Relaxed structures from a DFT study of O on an outer site of N in free-standing monolayer WSi2N4

They can include metastable forms and reference structures, such as a clean host or a free molecule. Learned potentials proposed many of the starting structures, and made any amorphous part.

A slab (N143OSi72W36, charge -1), relaxed in rev-vdW-DF2:
252
Lattice="17.4433 0 0 -8.7216 15.1063 0 0 0 23" pbc="T T F"
N 1.45 0.842 7.775
N 4.356 0.839 7.777
N 7.262 0.839 7.776
N 10.172 0.84 7.771
N 13.085 0.841 7.775
N 15.993 0.842 7.781
N 0 3.353 7.782
N 2.904 3.355 7.778
N 5.808 3.352 7.778
N 8.715 3.354 7.768
N 11.625 3.355 7.762
N 14.536 3.355 7.769
N -1.451 5.87 7.766
N 1.454 5.87 7.775
N 4.358 5.869 7.776
N 7.262 5.869 7.767
N 10.17 5.871 7.758
N 13.081 5.872 7.756
N -2.903 8.39 7.754
N 0.004 8.39 7.765
N 2.908 8.389 7.77
N 5.811 8.388 7.767
N 8.717 8.389 7.758
N 11.628 8.39 7.752
N -4.356 10.908 7.751
N -1.449 10.909 7.763
N 1.457 10.91 7.769
N 4.362 10.91 7.769
N 7.265 10.908 7.76
N 10.175 10.908 7.754
N -5.813 13.427 7.758
N -2.905 13.427 7.764
N 0.001 13.429 7.771
N 2.91 13.43 7.772
N 5.816 13.43 7.773
N 8.719 13.427 7.758
Si 0.002 1.678 8.297
Si 2.904 1.678 8.287
Si 5.808 1.676 8.289
Si 8.716 1.677 8.277
Si 11.627 1.678 8.273
Si 14.539 1.68 8.282
Si -1.453 4.193 8.278
Si 1.453 4.193 8.289
Si 4.356 4.191 8.287
Si 7.261 4.192 8.277
Si 10.169 4.194 8.266
Si 13.08 4.194 8.264
Si -2.907 6.712 8.26
Si 0.001 6.711 8.273
Si 2.906 6.71 8.279
Si 5.81 6.71 8.275
Si 8.716 6.711 8.265
Si 11.625 6.712 8.257
Si -4.359 9.23 8.255
Si -1.451 9.23 8.265
Si 1.456 9.23 8.272
Si 4.361 9.23 8.273
Si 7.265 9.23 8.267
Si 10.173 9.229 8.258
Si -5.812 11.747 8.257
Si -2.905 11.748 8.266
Si 0.002 11.749 8.272
Si 5.816 11.75 8.273
Si 8.72 11.748 8.26
Si 2.91 11.75 8.274
Si -7.269 14.266 8.264
Si -4.361 14.265 8.274
Si -1.455 14.266 8.277
Si 1.454 14.268 8.276
Si 4.364 14.269 8.278
Si 7.271 14.268 8.279
N 0.003 1.68 10.04
N 2.899 1.682 10.026
N 5.803 1.675 10.029
N 8.714 1.677 10.017
N 11.627 1.678 10.013
N 14.545 1.683 10.023
N -1.455 4.189 10.017
N 1.451 4.191 10.028
N 4.353 4.187 10.026
N 7.258 4.19 10.017
N 10.165 4.192 10.006
N 13.075 4.193 10.003
N -2.909 6.714 9.998
N 0.001 6.713 10.012
N 2.906 6.712 10.018
N 5.809 6.712 10.015
N 8.712 6.71 10.005
N 11.621 6.71 9.996
N -4.358 9.227 9.994
N -1.449 9.231 10.005
N 1.457 9.232 10.013
N 4.362 9.234 10.014
N 7.264 9.231 10.008
N 10.17 9.226 9.997
N -5.804 11.739 9.994
N -2.901 11.747 10.006
N 0.005 11.75 10.012
N 8.716 11.745 9.999
N 2.912 11.752 10.015
N 5.818 11.754 10.013
N -7.272 14.263 9.997
N -4.351 14.261 10.011
N -1.453 14.267 10.017
N 1.457 14.268 10.016
N 4.367 14.271 10.018
N 7.275 14.275 10.019
W 13.077 7.55 11.246
W 11.63 10.061 11.245
W 10.18 12.573 11.237
W 8.722 -0.001 11.27
W 11.632 0.001 11.269
W 14.543 0.005 11.274
W -1.449 2.518 11.292
W 1.454 2.513 11.298
W 4.344 2.509 11.293
W 7.258 2.513 11.276
W 10.17 2.517 11.265
W 13.08 2.52 11.265
W -0.004 5.037 11.27
W 2.903 5.033 11.278
W 5.807 5.032 11.272
W 8.713 5.033 11.263
W 11.62 5.034 11.254
W 14.526 5.038 11.252
W 10.168 7.55 11.252
W -1.455 7.553 11.259
W 1.453 7.554 11.268
W 4.359 7.554 11.269
W 7.263 7.554 11.264
W -2.906 10.067 11.255
W 0.003 10.071 11.264
W 2.91 10.074 11.267
W 5.817 10.075 11.266
W 8.721 10.07 11.257
W -4.357 12.583 11.261
W -1.451 12.587 11.266
W 1.458 12.59 11.267
W 4.367 12.593 11.269
W 7.276 12.594 11.267
W -8.711 15.103 11.281
W -5.815 15.098 11.252
W -2.91 15.102 11.277
N 2.877 1.645 12.549
N 5.806 1.671 12.541
N 8.721 1.678 12.521
N 11.626 1.682 12.518
N 14.529 1.685 12.527
N -1.48 4.22 12.508
N 1.445 4.206 12.531
N 4.358 4.196 12.527
N 7.263 4.196 12.522
N 10.168 4.197 12.513
N 13.07 4.203 12.508
N -2.919 6.718 12.502
N -0.005 6.719 12.519
N 2.906 6.719 12.523
N 5.812 6.716 12.521
N 8.717 6.714 12.512
N 11.621 6.713 12.502
N -4.362 9.22 12.499
N -1.454 9.23 12.513
N 1.456 9.235 12.519
N 4.364 9.237 12.519
N 7.27 9.236 12.516
N 10.175 9.225 12.502
N -5.81 11.725 12.501
N -2.904 11.741 12.513
N 0.005 11.748 12.518
N 2.914 11.753 12.52
N 5.823 11.756 12.519
N 8.735 11.752 12.509
N -7.248 14.221 12.465
N -4.365 14.259 12.527
N -1.448 14.263 12.522
N 1.459 14.268 12.521
N 4.368 14.271 12.524
N 7.28 14.276 12.527
N 0.027 1.672 12.599
Si -1.505 4.273 14.244
Si -2.924 6.737 14.244
Si 11.616 6.716 14.244
Si -4.353 9.216 14.241
Si 10.171 9.229 14.246
Si -5.781 11.689 14.249
Si -7.034 14.317 14.204
Si 2.747 1.439 14.346
Si 5.787 1.671 14.296
Si 8.712 1.676 14.265
Si 11.621 1.683 14.261
Si 14.52 1.7 14.269
Si 1.463 4.192 14.289
Si 4.32 4.156 14.277
Si 7.249 4.192 14.267
Si 10.159 4.198 14.256
Si 13.06 4.209 14.251
Si 0.004 6.724 14.264
Si 2.912 6.715 14.269
Si 5.806 6.711 14.266
Si 8.71 6.715 14.255
Si -1.446 9.235 14.256
Si 1.465 9.238 14.263
Si 4.374 9.243 14.263
Si 7.279 9.252 14.26
Si -2.895 11.745 14.258
Si 0.013 11.752 14.262
Si 2.926 11.758 14.264
Si 5.845 11.774 14.264
Si 8.768 11.804 14.258
Si -4.364 14.261 14.29
Si -1.447 14.265 14.268
Si 1.466 14.27 14.265
Si 4.389 14.277 14.269
Si 7.34 14.304 14.275
Si -0.075 1.824 14.363
N 2.892 3.309 14.741
N 13.069 5.888 14.747
N 11.627 8.389 14.743
N -4.327 10.867 14.748
N 10.187 10.894 14.748
N 8.825 13.497 14.731
N 4.376 0.821 14.833
N 7.27 0.836 14.767
N 10.174 0.842 14.764
N 13.074 0.851 14.768
N 15.964 0.879 14.79
N 5.806 3.356 14.772
N 8.712 3.358 14.761
N 11.614 3.364 14.757
N 14.51 3.387 14.754
N -0.08 3.509 14.756
N -1.481 5.932 14.757
N 1.456 5.893 14.767
N 4.357 5.866 14.762
N 7.263 5.875 14.762
N 10.166 5.877 14.752
N -2.904 8.399 14.752
N 0.009 8.404 14.761
N 2.92 8.403 14.763
N 5.825 8.401 14.761
N 8.722 8.392 14.755
N -1.437 10.909 14.759
N 1.471 10.917 14.762
N 4.385 10.926 14.761
N 7.303 10.939 14.754
N -5.725 13.296 14.794
N -2.884 13.415 14.758
N 0.016 13.428 14.764
N 2.928 13.436 14.765
N 5.858 13.453 14.762
O 1.236 1.436 15.249
